Relaxed structures from a DFT study of interstitial Ta at the 30° Shockley partial in Si (Fd-3m)

They can include metastable forms and reference structures, such as a clean host or a free molecule. Learned potentials proposed many of the starting structures, and made any amorphous part.

The defect in the dipole's cell (Si576Ta, net moment 1 μB), relaxed in r2SCAN:
577
Lattice="20.5541 -18.8822 0.9265 19.5229 18.8822 -0.7957 0 0 15.3992" pbc="T T T"
Si 11.99 9.031 -0.33
Si 27.569 9.817 -0.262
Si 16.499 5.892 -0.157
Si 25.387 6.663 -0.172
Si 25.364 9.013 -0.182
Si 14.226 9.823 -0.221
Si 14.246 12.196 -0.215
Si 16.551 3.535 -0.087
Si 23.229 3.527 -0.067
Si 23.175 5.879 -0.123
Si 18.725 6.67 -0.126
Si 18.705 9.027 -0.144
Si 20.93 9.807 -0.136
Si 20.937 12.164 -0.109
Si 23.158 12.947 -0.131
Si 16.492 12.968 -0.13
Si 16.561 15.331 -0.051
Si 23.193 15.303 -0.066
Si 21.02 2.741 -0.045
Si 18.807 16.113 -0.018
Si 12.381 -0.411 0.141
Si 18.915 -0.397 0.082
Si 14.552 0.39 0.068
Si 21.12 0.387 0.064
Si 12.42 -2.779 0.267
Si 25.72 -2.747 0.275
Si 28.077 -6.675 0.399
Si 10.286 -6.037 0.439
Si 10.282 -3.728 0.438
Si 30.281 -3.496 0.405
Si 30.314 -5.868 0.482
Si 8.048 -6.732 0.557
Si 5.878 -2.776 0.672
Si 32.551 -2.613 0.712
Si 5.957 -0.395 0.851
Si 3.794 0.409 0.943
Si 39.572 -0.403 1.076
Si 37.392 0.419 1.133
Si 4.069 2.764 1.165
Si 6.336 3.529 1.244
Si 32.839 -0.287 1.292
Si 6.378 5.893 1.319
Si 33.117 3.66 1.482
Si 33.131 5.985 1.507
Si 8.627 6.646 1.516
Si 28.705 6.704 1.612
Si 28.689 9.045 1.634
Si 10.873 9.84 1.569
Si 9.189 -0.626 1.718
Si 10.952 2.694 1.679
Si 30.912 2.894 1.671
Si 13.136 5.881 1.674
Si 26.509 5.883 1.74
Si 15.366 6.675 1.75
Si 15.353 9.039 1.719
Si 13.175 3.518 1.76
Si 26.554 3.527 1.79
Si 19.844 5.882 1.809
Si 22.062 6.663 1.802
Si 22.038 9.016 1.786
Si 17.586 9.816 1.775
Si 24.255 9.795 1.752
Si 24.254 12.144 1.775
Si 17.6 12.177 1.798
Si 19.834 12.955 1.824
Si 17.681 2.745 1.861
Si 24.35 2.741 1.86
Si 19.898 3.527 1.869
Si 19.89 15.312 1.898
Si 22.116 16.106 1.884
Si 15.597 -0.399 2.042
Si 22.257 -0.4 1.99
Si 28.839 -0.376 1.963
Si 11.249 0.368 2.038
Si 17.802 0.393 2.005
Si 24.457 0.388 1.963
Si 17.984 -16.095 2.11
Si 20.207 -15.308 2.088
Si 20.164 -3.534 2.117
Si 15.721 -2.753 2.129
Si 22.377 -2.753 2.124
Si 20.248 -12.951 2.157
Si 22.476 -12.174 2.171
Si 15.827 -12.141 2.216
Si 15.822 -9.796 2.238
Si 22.488 -9.814 2.198
Si 18.038 -9.018 2.197
Si 24.72 -9.039 2.243
Si 18.011 -6.668 2.183
Si 24.706 -6.677 2.221
Si 13.567 -5.906 2.246
Si 20.228 -5.887 2.172
Si 13.523 -3.553 2.194
Si 26.901 -3.529 2.214
Si 26.937 -5.891 2.296
Si 9.169 -2.885 2.33
Si 29.13 -2.702 2.275
Si 30.893 0.639 2.283
Si 29.199 -9.854 2.397
Si 11.386 -9.067 2.355
Si 11.372 -6.729 2.375
Si 31.442 -6.66 2.446
Si 6.943 -5.961 2.502
Si 6.961 -3.622 2.547
Si 33.681 -5.872 2.615
Si 33.711 -3.492 2.648
Si 7.261 0.363 2.699
Si 35.997 -2.751 2.793
Si 2.729 -0.408 2.863
Si 0.544 0.404 2.917
Si 36.295 -0.4 3.036
Si 34.139 0.424 3.16
Si 7.481 2.705 3.152
Si 34.213 2.798 3.34
Si 32.023 6.737 3.448
Si 9.751 3.433 3.536
Si 9.754 5.824 3.474
Si 11.991 9.031 3.521
Si 29.793 3.725 3.562
Si 29.787 6.032 3.558
Si 11.989 6.65 3.572
Si 14.224 9.829 3.626
Si 27.584 9.802 3.589
Si 14.242 12.205 3.635
Si 14.319 2.737 3.727
Si 27.658 2.767 3.723
Si 16.495 5.886 3.691
Si 23.184 5.881 3.726
Si 18.721 6.668 3.724
Si 25.397 6.666 3.674
Si 18.704 9.026 3.703
Si 25.37 9.017 3.666
Si 20.93 9.807 3.713
Si 20.943 12.164 3.738
Si 23.167 12.948 3.716
Si 16.488 12.964 3.725
Si 21.027 2.744 3.805
Si 16.545 3.528 3.764
Si 23.237 3.528 3.782
Si 16.535 15.323 3.798
Si 23.217 15.306 3.78
Si 18.781 16.111 3.83
Si 18.95 -0.393 3.926
Si 25.527 -0.399 3.924
Si 21.152 0.391 3.911
Si 27.701 0.4 3.857
Si 21.288 -16.11 4.003
Si 23.528 -15.319 4.025
Si 19.046 -2.746 4.03
Si 12.228 -0.429 4.049
Si 14.441 0.387 3.951
Si 16.897 -15.294 4.056
Si 23.581 -12.96 4.098
Si 16.924 -12.941 4.12
Si 19.144 -12.162 4.091
Si 19.147 -9.807 4.118
Si 21.37 -9.029 4.12
Si 21.347 -6.673 4.104
Si 16.899 -5.887 4.109
Si 23.572 -5.897 4.13
Si 16.841 -3.536 4.055
Si 23.518 -3.541 4.063
Si 12.413 -2.775 4.125
Si 25.739 -2.748 4.1
Si 25.822 -12.187 4.161
Si 25.844 -9.82 4.181
Si 14.712 -9.021 4.173
Si 14.689 -6.674 4.161
Si 28.088 -6.661 4.246
Si 12.505 -9.819 4.259
Si 28.083 -9.041 4.294
Si 10.243 -5.917 4.297
Si 30.326 -5.839 4.334
Si 10.223 -3.556 4.302
Si 30.336 -3.452 4.263
Si 8.045 -6.732 4.41
Si 5.921 -2.796 4.516
Si 32.618 -2.712 4.6
Si 6.14 -0.434 4.638
Si 3.935 0.39 4.747
Si 30.935 0.623 4.737
Si 32.988 -0.392 5.034
Si 39.502 -0.404 4.955
Si 37.312 0.404 5.019
Si 4.091 2.754 5.005
Si 6.352 3.518 5.078
Si 6.388 5.887 5.16
Si 33.137 3.626 5.282
Si 33.141 5.962 5.342
Si 30.937 2.873 5.391
Si 8.633 6.645 5.36
Si 10.872 9.842 5.418
Si 10.924 2.679 5.544
Si 13.127 5.869 5.527
Si 28.698 6.721 5.522
Si 28.687 9.057 5.515
Si 13.16 3.502 5.614
Si 26.547 3.544 5.648
Si 26.502 5.896 5.602
Si 15.36 6.663 5.597
Si 22.064 6.663 5.65
Si 15.353 9.028 5.561
Si 22.037 9.015 5.635
Si 17.586 9.808 5.623
Si 24.254 9.792 5.602
Si 24.248 12.141 5.63
Si 17.605 12.169 5.645
Si 28.989 -0.355 5.709
Si 17.686 2.749 5.709
Si 24.348 2.745 5.717
Si 19.903 3.53 5.718
Si 19.846 5.885 5.657
Si 19.837 12.953 5.669
Si 19.89 15.31 5.735
Si 22.121 16.106 5.721
Si 17.828 0.396 5.831
Si 24.448 0.392 5.846
Si 20.191 -15.314 5.941
Si 15.632 -0.398 5.851
Si 22.25 -0.4 5.862
Si 17.963 -16.109 5.962
Si 20.239 -12.957 6.008
Si 22.469 -12.172 6.023
Si 22.486 -9.813 6.048
Si 18.038 -9.021 6.048
Si 18.01 -6.669 6.036
Si 20.227 -5.888 6.023
Si 13.529 -3.553 6.044
Si 20.167 -3.534 5.964
Si 15.725 -2.751 5.972
Si 22.382 -2.753 5.967
Si 11.091 0.348 5.988
Si 15.829 -12.147 6.06
Si 15.822 -9.8 6.087
Si 24.719 -9.034 6.094
Si 24.71 -6.671 6.068
Si 13.572 -5.905 6.091
Si 26.943 -5.881 6.14
Si 26.906 -3.513 6.054
Si 29.141 -2.693 6.11
Si 29.2 -9.855 6.245
Si 11.385 -9.061 6.188
Si 11.375 -6.727 6.181
Si 31.439 -6.658 6.301
Si 9.142 -2.876 6.309
Si 6.936 -5.967 6.359
Si 6.943 -3.628 6.428
Si 33.685 -5.896 6.488
Si 33.729 -3.527 6.537
Si 35.992 -2.76 6.663
Si 2.785 -0.407 6.656
Si 0.595 0.399 6.721
Si 7.094 0.391 6.653
Si 36.169 -0.398 6.927
Si 9.144 -0.623 6.964
Si 33.966 0.421 7.046
Si 7.451 2.721 7.022
Si 34.168 2.784 7.185
Si 9.746 5.828 7.328
Si 32.033 6.717 7.29
Si 9.734 3.44 7.392
Si 29.859 3.539 7.401
Si 29.836 5.9 7.401
Si 11.983 6.648 7.423
Si 11.988 9.028 7.37
Si 27.569 9.817 7.447
Si 16.499 5.893 7.541
Si 25.387 6.667 7.532
Si 25.363 9.016 7.52
Si 14.231 9.799 7.475
Si 14.258 12.162 7.481
Si 14.332 2.738 7.573
Si 27.666 2.764 7.568
Si 16.551 3.536 7.612
Si 23.234 3.528 7.637
Si 23.176 5.881 7.579
Si 18.725 6.672 7.574
Si 18.704 9.029 7.556
Si 20.929 9.807 7.564
Si 20.935 12.164 7.591
Si 23.157 12.946 7.568
Si 16.496 12.951 7.573
Si 16.559 15.311 7.644
Si 23.19 15.303 7.633
Si 25.642 -0.396 7.745
Si 27.855 0.419 7.654
Si 21.024 2.742 7.657
Si 18.802 16.108 7.677
Si 21.296 -16.115 7.843
Si 12.379 -0.41 7.842
Si 18.922 -0.394 7.787
Si 14.55 0.391 7.769
Si 21.132 0.389 7.772
Si 16.869 -15.314 7.906
Si 23.535 -15.325 7.863
Si 23.583 -12.965 7.941
Si 19.133 -12.172 7.941
Si 16.836 -3.534 7.905
Si 23.518 -3.537 7.906
Si 19.043 -2.748 7.878
Si 25.74 -2.748 7.939
Si 16.911 -12.956 7.971
Si 25.825 -12.196 8.005
Si 19.144 -9.814 7.968
Si 25.842 -9.827 8.028
Si 14.706 -9.03 8.022
Si 21.367 -9.032 7.97
Si 14.68 -6.68 8.013
Si 21.349 -6.674 7.952
Si 16.89 -5.888 7.96
Si 23.575 -5.895 7.977
Si 12.419 -2.777 7.969
Si 12.493 -9.818 8.106
Si 28.08 -9.045 8.142
Si 28.079 -6.665 8.094
Si 10.285 -6.033 8.143
Si 10.281 -3.726 8.141
Si 30.3 -3.452 8.114
Si 30.314 -5.842 8.189
Si 8.047 -6.733 8.262
Si 5.875 -2.777 8.372
Si 32.572 -2.719 8.444
Si 5.954 -0.396 8.55
Si 3.79 0.407 8.642
Si 39.563 -0.407 8.765
Si 37.376 0.401 8.812
Si 4.068 2.761 8.864
Si 6.335 3.527 8.943
Si 32.849 -0.403 8.975
Si 6.377 5.891 9.017
Si 33.127 3.597 9.159
Si 33.139 5.94 9.194
Si 8.625 6.644 9.214
Si 28.711 6.7 9.33
Si 28.693 9.042 9.344
Si 10.869 9.837 9.268
Si 9.187 -0.625 9.419
Si 10.951 2.694 9.379
Si 30.923 2.85 9.368
Si 13.136 5.88 9.374
Si 26.511 5.891 9.446
Si 15.355 9.032 9.422
Si 13.175 3.517 9.459
Si 26.561 3.539 9.502
Si 19.843 5.883 9.509
Si 15.367 6.67 9.451
Si 22.061 6.663 9.503
Si 22.037 9.017 9.487
Si 17.586 9.814 9.478
Si 24.254 9.795 9.454
Si 24.252 12.145 9.476
Si 17.601 12.175 9.507
Si 19.833 12.955 9.526
Si 17.681 2.747 9.561
Si 24.362 2.743 9.562
Si 19.899 3.528 9.569
Si 19.882 15.312 9.599
Si 22.11 16.106 9.583
Si 15.598 -0.398 9.742
Si 22.294 -0.397 9.691
Si 28.851 -0.385 9.655
Si 11.247 0.368 9.739
Si 17.803 0.394 9.704
Si 24.51 0.391 9.667
Si 17.973 -16.112 9.799
Si 20.197 -15.318 9.781
Si 20.169 -3.533 9.81
Si 15.722 -2.752 9.829
Si 22.384 -2.752 9.811
Si 20.241 -12.961 9.854
Si 15.824 -12.156 9.912
Si 22.47 -12.18 9.869
Si 15.821 -9.807 9.935
Si 22.482 -9.821 9.896
Si 18.036 -9.024 9.895
Si 24.714 -9.045 9.941
Si 18.012 -6.671 9.881
Si 24.699 -6.684 9.917
Si 13.568 -5.904 9.947
Si 20.229 -5.888 9.869
Si 13.524 -3.551 9.895
Si 26.874 -3.539 9.895
Si 30.932 0.579 9.946
Si 26.928 -5.9 9.992
Si 9.167 -2.884 10.031
Si 29.087 -2.719 9.966
Si 29.195 -9.857 10.096
Si 11.387 -9.065 10.058
Si 11.373 -6.727 10.077
Si 31.428 -6.663 10.155
Si 6.941 -5.96 10.204
Si 6.959 -3.621 10.248
Si 33.694 -5.949 10.323
Si 33.773 -3.594 10.28
Si 7.258 0.364 10.399
Si 36.025 -2.768 10.509
Si 2.72 -0.408 10.561
Si 0.53 0.399 10.614
Si 36.314 -0.414 10.732
Si 34.145 0.359 10.836
Si 7.479 2.704 10.851
Si 34.214 2.75 11.035
Si 32.035 6.716 11.136
Si 9.749 3.432 11.235
Si 9.752 5.823 11.174
Si 11.989 9.028 11.22
Si 29.826 3.674 11.279
Si 29.807 5.992 11.263
Si 11.987 6.648 11.271
Si 14.227 9.815 11.334
Si 27.583 9.804 11.291
Si 14.319 2.738 11.426
Si 27.674 2.762 11.427
Si 16.494 5.887 11.394
Si 23.185 5.88 11.425
Si 18.721 6.668 11.425
Si 25.397 6.667 11.379
Si 18.704 9.026 11.406
Si 25.369 9.017 11.368
Si 20.929 9.808 11.414
Si 14.247 12.186 11.355
Si 20.942 12.165 11.44
Si 23.166 12.949 11.416
Si 16.488 12.964 11.436
Si 21.03 2.743 11.503
Si 16.544 3.529 11.465
Si 23.24 3.526 11.481
Si 16.535 15.326 11.526
Si 23.214 15.307 11.479
Si 18.782 16.111 11.538
Si 18.957 -0.393 11.62
Si 25.581 -0.393 11.644
Si 14.44 0.388 11.649
Si 21.162 0.39 11.603
Si 27.781 0.4 11.586
Si 21.28 -16.115 11.699
Si 16.891 -15.311 11.748
Si 23.521 -15.325 11.723
Si 19.051 -2.747 11.726
Si 12.227 -0.428 11.748
Si 16.919 -12.955 11.818
Si 23.574 -12.967 11.796
Si 19.138 -12.17 11.789
Si 19.143 -9.814 11.817
Si 21.366 -9.034 11.818
Si 21.344 -6.677 11.803
Si 16.9 -5.89 11.807
Si 23.569 -5.9 11.827
Si 16.845 -3.537 11.753
Si 23.504 -3.543 11.756
Si 12.413 -2.774 11.825
Si 25.719 -2.747 11.78
Si 25.814 -12.197 11.86
Si 25.832 -9.833 11.88
Si 14.713 -9.027 11.869
Si 14.69 -6.678 11.859
Si 28.069 -6.685 11.943
Si 30.257 -3.494 11.917
Si 12.509 -9.835 11.952
Si 28.068 -9.057 11.993
Si 10.242 -5.916 11.997
Si 30.293 -5.861 12.048
Si 10.223 -3.555 12.002
Si 8.045 -6.731 12.111
Si 32.675 -2.876 12.174
Si 5.917 -2.794 12.214
Si 6.135 -0.432 12.338
Si 3.929 0.39 12.446
Si 31.016 0.492 12.382
Si 39.498 -0.403 12.662
Si 37.31 0.413 12.726
Si 4.086 2.754 12.704
Si 6.349 3.517 12.777
Si 33.169 -0.292 12.863
Si 6.385 5.885 12.859
Si 33.138 3.595 12.983
Si 33.139 5.938 13.034
Si 30.956 2.761 13.103
Si 8.63 6.643 13.06
Si 10.871 9.836 13.116
Si 10.924 2.68 13.244
Si 13.127 5.87 13.228
Si 28.704 6.707 13.213
Si 28.69 9.047 13.209
Si 13.159 3.502 13.314
Si 26.551 3.531 13.349
Si 26.506 5.886 13.301
Si 15.36 6.665 13.302
Si 22.063 6.662 13.348
Si 15.352 9.029 13.271
Si 22.037 9.015 13.335
Si 17.586 9.809 13.326
Si 24.253 9.793 13.302
Si 24.249 12.142 13.33
Si 17.685 2.747 13.407
Si 24.349 2.742 13.417
Si 19.902 3.529 13.415
Si 19.845 5.883 13.356
Si 17.607 12.17 13.352
Si 19.838 12.955 13.372
Si 19.893 15.313 13.44
Si 22.123 16.107 13.423
Si 15.632 -0.399 13.547
Si 29.015 -0.415 13.496
Si 17.828 0.395 13.525
Si 24.449 0.388 13.542
Si 20.192 -15.312 13.64
Si 22.25 -0.402 13.557
Si 17.964 -16.099 13.661
Si 20.239 -12.955 13.708
Si 22.467 -12.175 13.721
Si 22.48 -9.817 13.748
Si 18.036 -9.024 13.747
Si 18.009 -6.671 13.735
Si 20.226 -5.89 13.722
Si 13.531 -3.556 13.742
Si 20.168 -3.536 13.664
Si 15.727 -2.753 13.67
Si 22.383 -2.754 13.669
Si 11.091 0.348 13.688
Si 15.826 -12.156 13.757
Si 15.82 -9.807 13.784
Si 24.712 -9.045 13.793
Si 24.695 -6.685 13.769
Si 13.573 -5.908 13.788
Si 26.929 -5.912 13.845
Si 26.799 -3.547 13.76
Si 29.009 -2.815 13.769
Ta 31.344 -1.788 13.816
Si 29.196 -9.858 13.944
Si 11.387 -9.069 13.88
Si 11.377 -6.733 13.876
Si 31.435 -6.667 13.994
Si 9.142 -2.875 14.008
Si 6.935 -5.963 14.057
Si 6.942 -3.625 14.126
Si 33.669 -5.881 14.183
Si 33.748 -3.511 14.217
Si 35.989 -2.718 14.384
Si 2.784 -0.405 14.358
Si 0.594 0.403 14.425
Si 7.094 0.392 14.352
Si 9.144 -0.622 14.662
Si 36.18 -0.357 14.654
Si 7.451 2.722 14.722
Si 34.034 0.601 14.83
Si 34.214 2.919 14.928
Si 9.746 5.83 15.028
Si 32.029 6.711 14.981
Si 9.735 3.441 15.092
Si 29.857 3.51 15.083
Si 29.836 5.88 15.09
Si 11.984 6.651 15.123
Si 14.332 2.738 15.272
Si 27.666 2.729 15.263
Si 27.809 0.374 15.376
Si 21.295 -16.112 15.544
Si 25.597 -0.401 15.46
Si 16.914 -15.258 15.614
Si 23.534 -15.324 15.564
Si 23.582 -12.965 15.641
Si 19.151 -12.148 15.642
Si 16.835 -3.536 15.605
Si 23.505 -3.54 15.62
Si 19.043 -2.75 15.579
Si 16.934 -12.917 15.673
Si 25.823 -12.198 15.705
Si 19.152 -9.798 15.668
Si 25.839 -9.83 15.728
Si 14.704 -9.034 15.719
Si 21.373 -9.024 15.671
Si 14.678 -6.684 15.711
Si 21.35 -6.67 15.654
Si 16.889 -5.89 15.659
Si 23.574 -5.895 15.681
Si 12.491 -9.824 15.8
Si 28.077 -9.052 15.843
